Relaxed surfaces of Sr2Pt7ZnP3 (I-4m2)

Miller indices refer to the conventional cell with roughly a = 4.1 Å, c = 27.1 Å. A slab's termination, or an adsorbate's site, needn't be the most stable one. Unless it was free, the lattice is the bulk crystal's, which may come from another functional.

A (001) slab (6 P, 14 Pt, 4 Sr and 2 Zn atoms), relaxed in r2SCAN with the first 12 atoms held:
26
Lattice="5.7866 0 0 0 5.7866 0 0 0 28.8682" pbc="T T F"
Sr 2.893 0 12.319
Sr 0 2.893 12.319
P 0 0 13.533
P 2.893 2.893 13.533
Pt 1.447 1.447 14.815
Pt 4.34 1.447 14.85
Pt 1.447 4.34 14.85
Pt 4.34 4.34 14.815
Pt 0 0 16.744
Zn 2.893 0 16.744
Zn 0 2.893 16.744
Pt 2.893 2.893 16.744
Sr 1.467 1.455 8.333
Pt 5.278 3.398 9.202
Pt 3.412 5.264 9.209
P 4.342 1.443 9.893
P 1.446 4.343 9.893
Pt 0.004 0.002 11.153
Pt 2.891 2.889 11.154
Pt 1.455 1.439 18.657
Pt 4.332 1.439 18.654
Pt 1.455 4.348 18.654
Pt 4.332 4.348 18.656
P 0 0 19.911
P 2.893 2.893 19.912
Sr 0.001 2.892 20.989

A (001) slab (3 P, 7 Pt, 2 Sr and 1 Zn atoms), relaxed in r2SCAN with the first 4 atoms held:
13
Lattice="4.0918 0 0 0 4.0918 0 0 0 27.6545" pbc="T T F"
Sr 2.046 2.046 12.319
P 0 0 13.533
Pt 2.046 0 14.85
Pt 0 2.046 14.815
Sr 0 0 7.747
Pt 2.046 2.046 8.935
P 2.046 0 9.954
Pt 0 0 11.145
Pt 0 0 16.728
Zn 2.046 2.046 16.804
Pt 2.046 0 18.671
Pt 0 2.046 18.671
P 0 0 19.809

A (116) slab (15 P, 35 Pt, 10 Sr and 5 Zn atoms), relaxed in r2SCAN:
65
Lattice="5.7866 0 0 0 16.0229 0 0 0 26.5131" pbc="T T F"
P 0.032 2.535 7.836
Pt 5.537 8.579 7.791
Sr 2.896 3.709 7.992
P 4.509 6.532 8.087
Sr 2.753 9.457 8.067
Pt 1.439 0.802 8.455
Pt 4.394 0.835 8.49
Zn 5.779 14.463 8.639
Pt 0.028 4.697 8.664
Pt 2.913 14.516 8.678
Pt 1.506 12.287 8.89
Pt 4.264 12.264 8.87
P 5.763 10.506 8.975
Pt 2.935 6.682 9.847
P 2.907 1.123 10.263
P 1.467 4.895 10.546
Sr 0.023 7.594 10.633
Sr 0.036 2.188 10.897
Pt 1.426 10.43 10.949
Pt 1.44 15.305 10.885
Pt 4.35 15.273 10.895
Pt 4.335 10.451 10.951
Zn 2.894 12.892 11.084
Pt 5.781 12.862 11.136
Pt 2.924 3.181 11.347
P 2.894 8.583 11.272
Pt 0.006 5.038 12.477
P 0.003 15.628 12.764
Sr 2.89 5.987 13.08
Pt 1.464 8.868 13.237
Pt 4.331 8.864 13.219
P 4.332 3.309 13.257
Zn 0 11.321 13.257
Pt 2.89 11.321 13.257
Pt 1.464 13.774 13.276
Pt 4.331 13.777 13.294
Sr 2.89 0.632 13.433
P 0.003 7.013 13.749
Pt 0.006 1.581 14.036
Pt 2.924 3.438 15.167
P 2.894 14.058 15.241
Zn 2.894 9.75 15.429
Pt 5.781 9.779 15.378
Sr 0.036 4.431 15.617
Pt 1.44 7.336 15.628
Pt 4.35 7.369 15.618
Pt 1.426 12.212 15.564
Pt 4.335 12.191 15.562
Sr 0.023 15.048 15.881
P 1.467 1.724 15.967
P 2.907 5.496 16.25
Pt 2.935 15.96 16.666
P 5.763 12.135 17.538
Pt 1.506 10.354 17.623
Pt 4.264 10.377 17.643
Pt 0.028 1.922 17.849
Pt 2.913 8.125 17.835
Zn 5.779 8.178 17.874
Pt 4.394 5.784 18.023
Pt 1.439 5.817 18.058
P 4.509 0.086 18.426
Sr 2.753 13.184 18.447
Sr 2.896 2.91 18.521
P 0.032 4.084 18.677
Pt 5.537 14.063 18.722

A (114) slab (24 P, 56 Pt, 16 Sr and 8 Zn atoms), relaxed in r2SCAN:
104
Lattice="5.7866 0 0 0 29.3173 0 0 0 26.1566" pbc="T T F"
P 0.122 2.437 7.549
P 1.414 21.251 7.678
Sr 3.17 3.822 7.828
Sr 5.7 18.617 7.867
P 2.846 17.483 7.971
Pt 0.371 4.589 8.221
Pt 2.864 19.723 8.518
Pt 1.527 1.024 8.673
Pt 4.491 1.044 8.718
Pt 1.417 15.914 8.867
Pt 4.254 15.872 8.85
Pt 0.027 21.958 9.325
Zn 0.076 28.078 9.294
Pt 2.55 7.535 9.409
Zn 2.797 13.576 9.355
Pt 5.731 13.629 9.426
Pt 2.973 28.106 9.404
Sr 5.553 8.485 9.496
Sr 2.972 23.126 9.539
Pt 1.289 11.401 9.835
Pt 4.305 11.433 9.83
Pt 1.533 25.932 9.829
Pt 4.38 25.921 9.845
P 1.457 5.573 10.007
P 2.787 9.668 10.201
P 4.37 20.299 10.232
P 0.05 24.106 10.299
P 2.98 1.727 10.396
P 5.735 16.526 10.568
Sr 0.1 2.905 10.839
Pt 2.969 3.99 11.058
Sr 2.885 17.657 11.054
Pt 1.485 0.089 11.349
Pt 4.421 0.066 11.356
Pt 5.782 18.715 11.376
Pt 1.39 14.794 11.466
Pt 4.247 14.81 11.456
Pt 5.729 6.101 11.822
Zn 5.701 12.454 11.896
Pt 0.054 27.025 11.947
Zn 2.951 27.038 11.862
Pt 2.804 12.415 11.968
Pt 2.918 20.713 12.112
Pt 1.368 9.953 12.167
Pt 4.23 9.958 12.153
Pt 1.492 24.584 12.213
Pt 4.409 24.598 12.245
Sr 2.814 7.084 12.395
Sr 0.04 21.777 12.527
P 5.691 8.216 12.847
P 4.34 4.458 12.936
P 2.941 22.883 12.966
P 0.048 0.723 13.19
P 1.447 19.149 13.22
P 2.798 15.39 13.309
Sr 2.933 1.829 13.629
Sr 5.708 16.523 13.762
Pt 1.515 28.326 13.911
Pt 4.386 28.339 13.944
Pt 0.025 2.894 14.044
Pt 1.337 13.648 14.003
Pt 4.261 13.653 13.99
Pt 5.697 11.192 14.188
Pt 2.947 25.899 14.209
Zn 2.807 11.152 14.261
Pt 2.836 17.506 14.334
Zn 0.058 25.886 14.295
Pt 1.354 8.796 14.7
Pt 4.283 8.813 14.69
Pt 2.888 4.891 14.781
Pt 1.527 23.54 14.801
Pt 4.378 23.517 14.808
Sr 5.778 5.95 15.103
Pt 0.076 19.616 15.098
Sr 2.994 20.701 15.318
P 2.842 7.081 15.589
P 0.086 21.88 15.76
P 1.476 3.308 15.925
P 2.943 28.818 15.857
P 5.68 13.938 15.956
P 4.351 18.034 16.15
Pt 1.412 12.174 16.327
Pt 4.182 12.205 16.322
Pt 1.487 27.002 16.312
Pt 4.426 26.992 16.327
Sr 0.078 0.481 16.618
Pt 2.838 9.978 16.73
Sr 2.66 15.121 16.66
Pt 5.444 16.072 16.748
Pt 2.92 1.649 16.832
Zn 5.69 10.03 16.802
Pt 0.08 24.818 16.753
Zn 2.969 24.846 16.862
Pt 1.361 7.734 17.306
Pt 4.311 7.692 17.289
Pt 1.598 22.563 17.438
Pt 4.421 22.582 17.483
Pt 5.757 3.884 17.638
Pt 3.264 19.018 17.936
P 5.74 6.124 18.185
Sr 2.807 4.989 18.29
Sr 0.276 19.785 18.329
P 4.308 2.355 18.479
P 3.015 21.169 18.608

A (118) slab (15 P, 35 Pt, 10 Sr and 5 Zn atoms), relaxed in r2SCAN with the first 26 atoms held:
65
Lattice="5.7866 0 0 2.8933 17.7576 0 0 0 26.2977" pbc="T T F"
Pt 1.447 0.293 11.188
Pt 4.34 0.267 11.166
P 5.787 6.993 11.223
Pt 2.893 2.672 11.325
Zn 5.787 2.672 11.325
P 2.893 16.109 11.427
Pt 1.447 5.051 11.462
Pt 4.34 5.077 11.485
Sr 2.893 7.914 12.014
Pt 5.787 12.44 12.089
P 4.34 10.608 12.422
Pt 5.787 8.777 12.756
Sr 2.893 13.303 12.83
P 2.893 5.108 13.418
Pt 4.34 16.139 13.36
Pt 7.233 16.165 13.383
Zn 2.893 0.787 13.52
Pt 5.787 0.787 13.52
P 5.787 14.223 13.621
Pt 1.447 3.192 13.679
Pt 4.34 3.166 13.657
Sr 5.787 6.028 14.209
Pt 2.893 10.554 14.283
P 1.447 8.722 14.617
Pt 2.893 6.891 14.95
Sr 5.787 11.417 15.025
Pt 5.636 16.37 7.88
P 4.474 14.381 8.018
Sr 8.588 17.284 8.205
Pt 6.471 13.515 8.372
Pt 1.359 2.267 9.107
Pt 4.395 2.268 9.104
P 2.875 8.768 9.088
P 2.861 0.492 9.175
Zn 2.889 4.518 9.168
Pt 5.774 4.558 9.198
Pt 1.464 6.969 9.414
Pt 4.297 6.954 9.382
Sr 5.735 9.971 9.418
Pt 2.957 14.408 9.729
P 7.304 12.533 10.257
Pt 2.936 10.683 10.452
Sr 5.799 15.29 10.703
Pt 4.332 14.31 15.507
Pt 7.225 14.273 15.5
P 5.764 3.104 15.608
Zn 2.879 16.718 15.618
Pt 5.773 16.692 15.597
Pt 1.455 1.312 15.842
Pt 4.26 1.347 15.837
P 2.883 12.339 15.793
Sr 2.732 4.149 16.562
Pt 5.837 8.674 16.596
P 4.399 6.868 16.871
Pt 5.534 4.856 17.017
Sr 2.874 9.475 17.468
Pt 4.384 12.396 17.586
Pt 7.2 12.42 17.635
Pt 2.889 14.787 17.781
Zn 5.777 14.81 17.834
Pt 7.274 17.05 17.841
P 2.863 1.109 17.866
P 5.801 10.584 17.935
Pt 4.269 17.05 17.861
Sr 5.736 1.953 18.603
